Relaxed structures from a DFT study of these cases:
- W on Ga's site with added H near the interface of amorphous Al2O3 on amorphous InGaZnO4
- W on Ga's site near the interface of amorphous Al2O3 on amorphous InGaZnO4

They can include metastable forms and reference structures, such as a clean host or a free molecule. Learned potentials proposed many of the starting structures, and made any amorphous part.

A periodic cell (Al52Ga19In20O158WZn20, charge +3), relaxed in r2SCAN:
270
Lattice="11 0 0 0 11 0 0 0 25.6374" pbc="T T T"
O 0.253 9.878 0.25
O 7.544 9.406 0.271
Ga 8.254 3.673 0.373
Zn 6.948 0.218 0.47
Zn 3.512 0.535 0.537
In 2.538 3.886 0.498
O 5.611 7.233 0.804
Ga 5.653 5.293 1.033
In 9.409 8.984 1.04
O 8.912 5.266 1.132
In 10.886 6.068 1.146
O 5.912 3.16 1.203
In 3.438 7.406 1.161
O 1.299 7.673 1.202
O 3.812 5.301 1.4
O 3.308 9.776 1.405
O 3.144 2.144 1.615
O 9.025 2.596 1.718
Zn 10.939 2.851 1.702
O 0.446 0.924 1.776
Zn 1.45 9.617 1.839
O 5.921 0.199 2.226
O 0.874 4.46 2.247
O 8.921 10.465 2.48
Ga 5.818 2.017 2.565
O 9.672 7.455 2.597
O 6.303 5.528 2.83
Zn 8.408 5.728 2.982
Ga 10.447 0.236 3.129
In 4.379 9.924 3.143
O 3.942 7.792 3.286
Ga 2.887 1.922 3.398
Zn 8.825 2.768 3.63
O 0.472 9.656 3.576
O 7.115 1.816 3.937
O 4.633 2.52 3.916
Zn 4.875 4.549 3.858
In 7.433 10.682 3.917
O 2.978 0.199 4.038
Ga 1.377 4.778 4.02
O 1.141 6.666 4.007
Ga 10.81 7.907 3.991
In 5.876 7.257 4.075
O 1.643 2.847 4.3
O 9.169 4.493 4.335
O 5.939 9.336 4.355
O 10.074 1.362 4.539
O 3.195 5.08 4.658
Zn 2.86 7.118 4.827
O 7.693 6.862 4.979
Zn 1.665 10.346 5.06
O 6.14 4.223 5.351
Ga 5.992 2.381 5.51
O 8.497 9.978 5.56
Zn 0.304 2.62 5.716
O 10.493 7.913 5.835
O 0.807 4.612 5.923
O 4.751 7.051 5.943
In 7.952 4.925 5.955
O 2.308 8.791 6.08
In 9.425 0.543 6.521
O 7.293 1.472 6.511
In 2.848 3.995 6.481
In 8.423 8.119 6.534
O 0.364 10.461 6.546
Zn 10.846 6.054 6.633
O 4.508 2.557 6.714
O 4.714 10.809 6.733
In 4.368 8.845 6.857
O 9.894 2.542 7.143
O 1.769 2.3 7.241
Zn 3.355 1.071 7.37
O 9.015 6.093 7.353
Zn 5.322 6.098 7.492
W 0.685 8.832 7.458
O 1.303 7.069 7.658
O 6.737 8.7 7.704
In 6.514 10.906 7.842
O 6.982 4.19 7.97
O 4.011 4.816 8.002
Ga 5.222 3.354 8.32
O 10.031 8.568 8.335
O 8.555 0.177 8.48
In 8.131 2.416 8.528
O 6.056 1.766 8.846
In 0.28 3.022 8.76
O 3.953 8.394 8.871
O 1.438 9.485 8.922
Zn 8.24 5.404 9.083
O 3.385 0.489 9.226
O 5.964 6.264 9.32
Zn 2.292 7.218 9.36
O 10.941 1.134 9.567
O 9.398 3.84 9.588
In 6.566 8.213 9.801
Zn 1.626 0.466 9.864
O 1.704 3.981 9.902
Ga 4.002 9.93 9.902
O 5.881 10.209 9.949
Ga 10.038 7.824 10.128
O 4.646 3.489 10.227
O 8.348 7.038 10.261
Ga 4.782 5.322 10.443
O 0.546 6.882 10.41
In 9.413 0.17 10.525
Zn 6.018 1.411 10.691
O 7.982 1.683 10.691
O 3.333 6.463 10.755
Ga 2.934 3.034 10.989
O 9.823 9.291 11.266
O 2.177 1.45 11.489
In 1.219 5.302 11.631
In 9.203 3.022 11.687
O 3.499 9.424 11.673
Ga 4.354 7.449 12.04
O 5.518 5.894 12.086
Zn 7.587 6.356 12.111
O 5.965 8.459 12.109
O 5.197 1.19 12.343
O 0.022 3.642 12.283
O 2.934 4.227 12.381
O 8.157 4.611 12.445
O 10.135 0.982 12.505
Zn 5.155 10.297 12.575
Ga 0.961 1.33 12.857
Ga 9.876 8.959 13.127
Ga 2.318 9.139 13.247
O 8.384 7.788 13.256
O 0.598 8.288 13.398
Zn 4.355 4.769 13.487
O 3.261 7.452 13.455
O 0.604 5.627 13.637
O 1.601 10.801 13.738
Ga 6.017 1.994 13.752
O 7.871 2.183 13.765
Ga 6.82 8.452 13.945
O 5.923 3.799 14.007
Al 0.081 4.008 14.114
Al 7.77 4.082 14.088
O 6.365 10.217 14.153
O 0.863 2.405 14.314
O 9.544 9.971 14.611
Al 0.653 7.01 14.656
In 9.374 1.075 14.788
O 9.438 3.855 14.859
O 7.458 5.635 15.018
O 3.169 9.309 15.026
O 4.139 5.731 15.272
Al 3.661 7.568 15.315
O 5.721 7.637 15.253
O 5.373 1.459 15.425
Al 1.972 10.51 15.514
O 10.23 7.289 15.643
O 3.095 3.423 15.743
O 2.008 6.816 15.711
Al 5.825 5.748 15.837
Al 6.242 10.957 15.767
Al 1.415 2.53 16.049
O 0.71 4.278 15.976
Al 2.471 5.075 16.047
Al 8.663 6.522 16.033
Al 9.852 9.033 16.173
O 7.895 0.326 16.261
O 2.279 1.024 16.26
O 8.151 8.279 16.273
O 0.546 9.714 16.28
Al 4.607 2.795 16.401
O 10.526 1.9 16.476
Al 9.775 3.582 16.679
O 5.738 4.151 16.754
O 5.548 9.759 16.826
Al 6.523 8.234 16.973
O 8.055 2.852 17.245
O 8.922 5.177 17.185
O 3.949 7.691 17.277
O 6.648 6.415 17.383
Al 7.26 4.375 17.633
O 2.777 10.219 17.706
Al 7.908 1.198 17.799
O 2.524 5.227 17.819
O 4.296 1.995 17.92
Al 4.201 9.326 17.868
O 1.547 2.605 18.015
Al 1.046 9.635 17.991
Al 2.657 1.086 18.117
Al 2.718 6.895 18.32
O 10.138 9.131 18.35
O 10.332 3.544 18.474
O 1.366 8 18.514
O 6.476 0.57 18.632
Al 10.891 1.809 18.624
Al 1.168 4.322 18.636
O 6.763 8.523 18.734
O 0.865 0.215 18.791
O 9.325 0.85 18.769
O 0.136 5.78 18.842
Al 9.47 5.088 19.183
Al 7.211 6.806 19.178
Al 10.708 7.472 19.209
O 7.467 4.793 19.339
O 8.959 6.88 19.299
Al 5.118 1.565 19.462
O 4.557 9.363 19.649
Al 9.47 10.294 19.589
Al 6.379 10.001 19.794
O 3.338 0.939 19.868
O 3.428 6.763 19.939
O 1.859 4.253 20.344
O 0.447 1.918 20.412
O 5.94 6.422 20.375
O 5.985 2.845 20.454
O 8 10.182 20.494
Al 0.965 0.192 20.673
Al 6.149 4.656 20.803
Al 4.823 7.788 20.762
O 2.096 9.773 20.847
O 5.569 0.394 20.872
O 9.774 4.749 20.908
O 0.119 7.514 20.945
Al 3.759 10.534 20.912
O 10.459 10.303 21.013
Al 2.926 5.493 21.061
Al 1.256 3.007 21.471
O 6.175 8.815 21.487
O 4.363 4.62 21.668
Al 6.594 1.699 21.819
Al 0.021 5.836 21.772
Al 1.667 8.181 21.76
O 3.591 8.166 22.055
Al 7.589 9.633 22.124
O 8.275 2.36 22.246
O 1.774 6.264 22.159
O 7.199 4.868 22.311
Al 8.907 4.217 22.38
O 0.955 0.476 22.485
O 2.659 2.482 22.506
O 0.329 3.913 22.645
O 3.84 10.94 22.728
Al 10.6 10.223 22.825
Al 4.118 3.391 22.925
O 6.971 0.106 23.01
O 9.044 9.071 22.987
O 5.609 2.448 23.123
O 9.755 5.955 23.061
Al 2.427 0.856 23.255
O 0.757 8.854 23.271
Al 6.579 5.732 23.728
Al 4.092 7.859 23.693
Al 5.321 10.786 23.691
O 5.025 6.422 23.773
Al 9.23 7.456 23.76
Al 8.723 1.741 23.855
O 9.991 0.522 24.183
O 9.284 3.543 24.262
O 7.554 7.138 24.264
O 5.3 9.107 24.283
Al 0.072 3.891 24.351
O 4.041 3.463 24.709
O 2.761 7.941 24.818
O 2.083 0.532 24.91
Al 5.703 2.642 25.005
Al 1.006 8.361 25.007
O 6.652 4.579 25.125
O 5.186 0.802 25.17
O 7.507 1.932 25.169
O 0.982 5.104 25.233
O 10.246 7.612 25.222
Al 6.475 8.178 25.24
O 0.54 2.557 25.417
Al 0.402 0.713 25.501

A periodic cell (Al52Ga19In20O158WZn20, charge +3), relaxed in r2SCAN:
270
Lattice="11 0 0 0 11 0 0 0 25.6374" pbc="T T T"
O 0.248 9.843 0.249
O 7.544 9.36 0.266
Ga 8.223 3.643 0.437
Zn 6.948 0.17 0.462
Zn 3.493 0.511 0.526
In 2.516 3.837 0.514
O 5.592 7.211 0.789
Ga 5.638 5.28 1.027
In 10.881 6.029 1.131
In 3.421 7.369 1.148
In 9.408 8.944 1.052
O 5.918 3.098 1.229
O 8.906 5.239 1.175
O 1.293 7.639 1.187
O 3.798 5.268 1.383
O 3.289 9.744 1.376
O 3.127 2.095 1.629
Zn 10.904 2.8 1.738
O 0.424 0.875 1.795
O 8.992 2.569 1.786
Zn 1.438 9.59 1.842
O 5.94 0.113 2.243
O 0.878 4.408 2.236
O 8.908 10.426 2.478
Ga 5.853 1.944 2.585
O 9.705 7.422 2.6
O 6.305 5.495 2.812
Zn 8.434 5.701 3.03
In 4.371 9.886 3.104
Ga 10.425 0.192 3.155
O 3.973 7.772 3.251
Ga 2.902 1.854 3.413
O 0.478 9.626 3.583
Zn 8.812 2.749 3.709
Zn 4.917 4.455 3.836
O 4.65 2.421 3.93
In 7.429 10.61 3.939
O 2.967 0.124 4.047
O 7.135 1.723 3.96
Ga 1.421 4.758 3.984
O 1.211 6.647 3.961
Ga 10.856 7.865 3.986
In 5.871 7.189 4.07
O 1.709 2.822 4.341
O 9.175 4.474 4.402
O 5.866 9.317 4.473
O 10.121 1.339 4.565
O 3.244 5.052 4.598
Zn 2.906 7.087 4.832
O 7.72 6.866 4.933
Zn 1.63 10.31 5.09
O 6.217 4.11 5.254
Ga 6.026 2.296 5.539
O 8.641 9.948 5.469
Zn 0.306 2.635 5.707
O 10.583 7.862 5.828
O 0.831 4.6 5.874
O 4.737 7.058 5.917
In 7.897 4.956 5.989
O 2.401 8.764 6.078
In 2.878 3.99 6.408
O 7.368 1.44 6.539
In 8.542 8.113 6.483
In 4.593 9.028 6.489
In 9.512 0.476 6.551
Zn 10.849 6.02 6.588
O 4.545 2.646 6.733
O 0.45 10.395 6.659
O 4.825 10.995 6.666
O 9.952 2.496 7.164
O 1.82 2.353 7.311
O 9.039 6.109 7.35
Zn 3.422 1.141 7.421
W 0.92 8.745 7.531
O 1.379 6.919 7.656
O 6.954 8.797 7.655
Zn 4.866 6.539 7.809
O 7.046 4.171 7.942
In 6.555 10.945 7.917
O 3.909 4.9 8.001
Ga 5.27 3.49 8.286
O 10.262 8.56 8.395
O 8.631 0.176 8.504
In 8.164 2.421 8.511
O 4.401 8.39 8.54
O 6.054 1.844 8.833
In 0.297 3.023 8.766
O 1.784 9.35 8.928
Zn 8.239 5.441 9.075
O 3.469 0.414 9.21
Zn 2.147 6.115 9.253
O 6.134 6.23 9.321
O 0.049 1.137 9.618
O 9.428 3.845 9.604
In 6.644 8.253 9.707
Ga 3.962 9.738 9.722
Zn 1.763 0.56 9.894
O 1.687 4.19 9.871
O 5.879 10.215 9.952
O 4.664 3.577 10.221
Ga 10.117 7.83 10.152
O 8.412 7.087 10.275
O 0.524 6.744 10.43
In 9.47 0.175 10.515
Ga 4.987 5.367 10.517
O 3.554 6.556 10.516
Zn 5.999 1.419 10.651
O 7.991 1.663 10.665
Ga 2.952 3.239 10.987
O 9.922 9.307 11.282
O 2.206 1.656 11.473
O 3.504 9.377 11.56
In 9.169 3.006 11.697
In 1.042 5.331 11.813
Ga 4.345 7.508 11.953
Zn 7.676 6.41 12.118
O 5.984 8.48 12.085
O 5.568 5.952 12.167
O 5.175 1.215 12.303
O 0.011 3.586 12.351
O 2.886 4.422 12.382
Zn 5.216 10.313 12.401
O 10.14 0.993 12.483
O 8.189 4.64 12.457
Ga 0.958 1.398 12.813
Ga 9.887 9.007 13.145
Ga 2.32 9.12 13.186
O 8.396 7.842 13.276
O 3.263 7.437 13.389
O 0.594 8.283 13.425
Zn 4.368 4.858 13.485
O 1.632 10.822 13.626
Ga 5.992 1.997 13.719
O 7.848 2.186 13.704
O 0.353 5.644 13.736
Ga 6.791 8.482 13.91
O 5.905 3.809 13.984
Al 7.746 4.088 14.082
O 6.345 10.248 14.109
Al 0.021 3.97 14.202
O 0.806 2.351 14.357
O 9.56 10.016 14.63
Al 0.592 7.04 14.72
In 9.361 1.115 14.786
O 9.382 3.752 14.908
O 7.473 5.643 15.016
O 3.132 9.298 14.98
O 5.71 7.646 15.231
O 4.138 5.74 15.28
Al 3.651 7.571 15.28
O 5.365 1.477 15.401
Al 1.951 10.537 15.416
O 3.088 3.419 15.734
O 2.006 6.792 15.671
O 10.213 7.325 15.748
Al 6.226 10.966 15.726
Al 5.833 5.762 15.82
O 0.707 4.261 15.977
Al 1.414 2.516 16.074
Al 2.47 5.066 16.051
Al 8.624 6.558 16.084
O 7.871 0.355 16.244
O 2.286 1.007 16.242
Al 9.835 9.081 16.216
O 0.565 9.738 16.242
O 8.123 8.327 16.265
Al 4.609 2.802 16.388
O 10.519 1.886 16.535
Al 9.732 3.548 16.724
O 5.737 4.165 16.738
O 5.532 9.776 16.799
Al 6.502 8.256 16.952
O 8.915 5.166 17.188
O 8.033 2.847 17.292
O 3.942 7.699 17.264
O 6.673 6.429 17.356
Al 7.243 4.377 17.641
O 2.807 10.241 17.739
Al 7.883 1.182 17.805
O 2.512 5.224 17.82
O 4.31 2.009 17.913
Al 4.213 9.328 17.873
Al 1.085 9.662 17.942
O 1.557 2.601 18.01
Al 2.676 1.09 18.113
Al 2.715 6.897 18.311
O 10.119 9.157 18.286
O 10.337 3.55 18.488
O 1.363 8.015 18.453
O 6.459 0.552 18.639
Al 10.881 1.793 18.599
Al 1.159 4.313 18.652
O 6.72 8.521 18.722
O 0.856 0.206 18.777
O 9.305 0.842 18.769
O 0.143 5.799 18.836
Al 9.467 5.111 19.148
Al 10.705 7.505 19.127
Al 7.198 6.815 19.172
O 8.954 6.91 19.241
O 7.466 4.817 19.337
Al 5.123 1.575 19.468
Al 9.462 10.289 19.58
O 4.545 9.36 19.662
Al 6.362 9.996 19.803
O 3.344 0.966 19.869
O 3.407 6.749 19.936
O 0.426 1.902 20.383
O 1.817 4.225 20.369
O 5.935 6.418 20.38
O 6.005 2.847 20.462
O 7.992 10.147 20.485
Al 0.95 0.187 20.659
Al 6.176 4.654 20.826
Al 4.807 7.777 20.766
O 2.103 9.786 20.842
O 5.565 0.398 20.877
O 9.788 4.812 20.872
O 0.104 7.622 20.869
Al 3.759 10.56 20.906
O 10.444 10.304 21.005
Al 2.893 5.473 21.057
Al 1.165 2.987 21.492
O 6.156 8.809 21.491
O 4.34 4.612 21.677
Al 10.937 6 21.66
Al 1.666 8.21 21.745
Al 6.601 1.697 21.841
O 1.687 6.253 22.104
O 3.565 8.124 22.06
Al 7.577 9.623 22.125
O 8.294 2.337 22.274
O 7.258 4.837 22.313
Al 9.027 4.167 22.376
O 0.942 0.474 22.47
O 2.592 2.522 22.546
O 0.055 3.665 22.666
O 3.823 10.954 22.725
Al 10.588 10.224 22.822
Al 4.096 3.385 22.941
O 6.95 0.087 23.008
O 9.786 5.981 23.03
O 9.033 9.061 22.987
O 5.595 2.444 23.131
Al 2.401 0.865 23.256
O 0.747 8.847 23.26
Al 6.606 5.681 23.729
Al 4.095 7.818 23.69
Al 5.303 10.764 23.688
O 5.053 6.394 23.753
Al 9.225 7.449 23.767
Al 8.727 1.743 23.896
O 9.988 0.506 24.197
O 7.562 7.099 24.273
O 5.291 9.079 24.271
O 9.236 3.535 24.372
Al 0.029 3.819 24.39
O 4.026 3.423 24.729
O 2.751 7.893 24.797
O 2.062 0.507 24.903
Al 5.693 2.606 25.022
Al 1 8.335 24.998
O 6.628 4.545 25.147
O 5.173 0.765 25.175
O 7.49 1.881 25.191
O 0.968 5.052 25.207
O 10.244 7.584 25.222
Al 6.468 8.143 25.227
Al 0.39 0.675 25.522
O 0.528 2.514 25.466

A periodic cell (Al52Ga19In20O158WZn20, charge +3), relaxed in r2SCAN:
270
Lattice="11 0 0 0 11 0 0 0 25.6374" pbc="T T T"
O 0.274 9.864 0.239
O 7.581 9.398 0.266
Ga 8.286 3.637 0.361
Zn 6.988 0.21 0.479
Zn 3.517 0.568 0.522
In 2.558 3.876 0.506
O 5.692 7.211 0.819
Ga 5.686 5.256 1.014
In 9.44 8.975 1.046
O 8.981 5.216 1.101
In 10.944 6.057 1.124
In 3.491 7.401 1.093
O 5.919 3.129 1.196
O 1.352 7.664 1.162
O 3.345 9.783 1.338
O 3.848 5.303 1.365
O 3.153 2.145 1.632
O 9.022 2.556 1.73
Zn 10.935 2.82 1.682
O 0.452 0.901 1.765
Zn 1.498 9.603 1.811
O 0.909 4.404 2.223
O 6.015 0.198 2.253
O 9.732 7.414 2.543
O 8.946 10.423 2.531
Ga 5.896 2.017 2.586
O 6.379 5.441 2.798
Zn 8.514 5.676 2.951
In 4.454 9.946 3.046
Ga 10.493 0.192 3.14
O 4.088 7.813 3.16
Ga 2.934 1.901 3.416
O 0.523 9.613 3.548
Zn 8.91 2.706 3.66
O 4.688 2.5 3.937
Zn 4.943 4.54 3.865
O 1.224 6.647 3.885
In 6.033 7.251 3.896
O 3.017 0.154 3.979
O 7.167 1.849 3.968
Ga 1.415 4.766 3.982
Ga 10.851 7.855 3.965
In 7.528 10.743 4.043
O 9.24 4.448 4.323
O 1.73 2.84 4.367
O 5.975 9.364 4.386
O 10.176 1.295 4.58
O 3.24 5.049 4.592
Zn 2.987 7.065 4.649
O 7.809 6.881 4.895
Zn 1.723 10.239 5.007
O 6.147 4.252 5.417
Ga 5.983 2.389 5.549
O 8.693 10.022 5.588
Zn 0.284 2.662 5.692
O 4.874 6.99 5.713
O 10.535 7.849 5.761
O 2.623 8.688 5.845
O 0.835 4.641 5.888
In 7.991 4.952 5.9
In 4.776 8.963 6.319
In 2.852 3.973 6.415
O 7.267 1.501 6.531
In 8.579 8.131 6.531
Zn 10.877 6.113 6.555
O 4.728 10.948 6.632
In 9.77 0.355 6.709
O 0.78 10.31 6.745
O 4.495 2.616 6.75
O 9.955 2.432 7.141
O 1.786 2.344 7.308
O 9.064 5.982 7.337
Zn 5.319 6.07 7.284
O 6.67 8.787 7.35
Zn 3.359 1.089 7.417
W 1.641 8.835 7.651
O 1.266 7.056 7.757
In 6.497 10.959 7.817
O 3.943 4.908 7.965
O 6.978 4.147 8.056
O 3.416 8.847 8.248
Ga 5.213 3.392 8.34
O 8.56 0.214 8.473
In 8.125 2.375 8.48
O 9.133 8.526 8.643
In 0.289 2.981 8.768
O 5.968 1.752 8.893
O 6.042 6.427 9.035
Zn 8.335 5.326 9.088
O 3.369 0.435 9.246
O 1.087 9.424 9.218
Zn 2.07 6.141 9.334
In 7.083 8.217 9.415
O 10.974 1.09 9.562
O 9.437 3.731 9.607
O 5.863 9.912 9.729
O 1.654 4.222 9.838
Ga 4.016 9.83 9.796
Zn 1.661 0.464 9.988
Ga 9.964 7.78 10.124
O 4.635 3.668 10.212
Ga 4.949 5.531 10.254
O 0.414 6.729 10.41
O 3.568 6.766 10.374
O 8.359 6.775 10.439
In 9.421 0.095 10.491
Zn 5.986 1.548 10.74
O 7.948 1.611 10.68
Ga 2.914 3.293 10.976
O 9.74 9.229 11.324
O 2.15 1.705 11.456
O 3.47 9.43 11.559
In 9.149 2.934 11.716
In 0.919 5.333 11.822
Ga 4.362 7.547 11.926
O 5.537 5.96 11.983
Zn 7.585 6.328 12.2
O 5.145 1.2 12.344
O 2.829 4.513 12.336
O 5.91 8.546 12.26
O 10.121 0.966 12.443
O 10.989 3.554 12.373
O 8.183 4.56 12.503
Zn 5.162 10.319 12.573
Ga 0.923 1.398 12.813
Ga 9.813 8.946 13.169
Ga 2.277 9.102 13.175
O 3.244 7.435 13.346
Zn 4.388 4.888 13.377
O 8.347 7.764 13.371
O 0.555 8.266 13.422
O 1.613 10.816 13.619
Ga 5.968 1.973 13.776
O 7.822 2.137 13.772
O 0.265 5.632 13.75
O 5.873 3.795 13.954
Ga 6.767 8.495 13.973
Al 7.726 4.038 14.116
Al 10.982 3.948 14.227
O 6.37 10.279 14.207
O 0.738 2.307 14.382
O 9.534 9.988 14.649
Al 0.563 7.027 14.72
In 9.354 1.082 14.832
O 9.356 3.725 14.949
O 7.436 5.601 15.042
O 3.109 9.285 14.965
O 4.123 5.718 15.227
Al 3.636 7.555 15.254
O 5.683 7.632 15.277
Al 1.923 10.519 15.414
O 5.361 1.473 15.463
O 1.994 6.775 15.638
O 3.065 3.391 15.738
Al 5.795 5.749 15.835
O 10.201 7.312 15.766
Al 6.24 10.975 15.818
O 0.703 4.248 15.971
Al 2.463 5.051 16.021
Al 1.391 2.498 16.087
Al 8.615 6.535 16.071
Al 9.813 9.059 16.24
O 7.895 0.335 16.318
O 2.258 0.984 16.252
O 8.104 8.294 16.293
O 0.544 9.72 16.255
Al 4.577 2.794 16.419
O 10.498 1.875 16.575
Al 9.694 3.531 16.758
O 5.702 4.156 16.756
O 5.523 9.759 16.842
Al 6.481 8.227 16.98
O 8.896 5.163 17.206
O 8.001 2.851 17.323
O 3.914 7.685 17.258
O 6.638 6.399 17.39
Al 7.215 4.395 17.653
O 2.505 5.221 17.793
O 2.782 10.219 17.751
Al 7.885 1.193 17.858
O 4.274 1.991 17.938
Al 4.186 9.308 17.879
O 1.545 2.59 18.02
Al 1.058 9.64 17.959
Al 2.648 1.063 18.125
Al 2.699 6.884 18.31
O 10.113 9.14 18.314
O 10.323 3.538 18.506
O 1.346 7.996 18.484
O 6.444 0.55 18.65
Al 10.877 1.792 18.625
Al 1.16 4.312 18.632
O 6.729 8.503 18.744
O 0.845 0.199 18.789
O 9.302 0.855 18.822
O 0.131 5.772 18.838
Al 9.461 5.089 19.186
Al 7.202 6.802 19.193
Al 10.704 7.466 19.192
O 8.952 6.884 19.294
O 7.451 4.802 19.358
Al 5.095 1.554 19.48
Al 9.469 10.283 19.591
O 4.549 9.35 19.661
Al 6.366 9.987 19.806
O 3.323 0.928 19.89
O 3.42 6.75 19.923
O 1.868 4.241 20.332
O 0.453 1.903 20.411
O 5.931 6.414 20.389
O 5.978 2.835 20.456
O 7.996 10.153 20.49
Al 0.967 0.175 20.668
Al 6.146 4.647 20.813
Al 4.82 7.78 20.751
O 2.095 9.753 20.848
O 5.561 0.383 20.887
O 9.769 4.747 20.907
O 0.121 7.502 20.93
Al 3.753 10.515 20.923
O 10.461 10.283 21.009
Al 2.929 5.482 21.054
Al 1.271 2.992 21.459
O 6.171 8.804 21.494
O 4.363 4.612 21.676
Al 6.597 1.685 21.816
Al 0.025 5.823 21.763
Al 1.668 8.164 21.752
O 3.598 8.145 22.043
O 1.776 6.255 22.147
Al 7.595 9.614 22.125
O 8.279 2.343 22.23
O 7.205 4.853 22.312
Al 8.913 4.199 22.377
O 0.962 0.458 22.48
O 2.671 2.466 22.5
O 0.345 3.902 22.628
O 3.846 10.914 22.742
Al 10.606 10.205 22.82
Al 4.125 3.375 22.929
O 6.987 0.093 23.009
O 9.053 9.053 22.982
O 5.617 2.431 23.124
O 9.774 5.937 23.063
Al 2.432 0.842 23.248
O 0.763 8.837 23.26
Al 6.6 5.716 23.732
Al 4.126 7.852 23.671
Al 5.337 10.772 23.695
Al 8.732 1.716 23.835
O 5.046 6.408 23.795
Al 9.257 7.441 23.757
O 9.996 0.499 24.172
O 9.298 3.521 24.238
Al 0.087 3.877 24.336
O 7.582 7.119 24.257
O 5.334 9.088 24.281
O 4.054 3.437 24.713
O 2.788 7.942 24.778
O 2.088 0.535 24.903
Al 5.72 2.617 25.004
Al 1.029 8.351 24.991
O 6.679 4.551 25.119
O 5.212 0.782 25.178
O 7.53 1.915 25.161
O 1.018 5.082 25.212
O 10.274 7.6 25.214
Al 6.517 8.165 25.235
O 0.53 2.539 25.406
Al 0.407 0.697 25.493
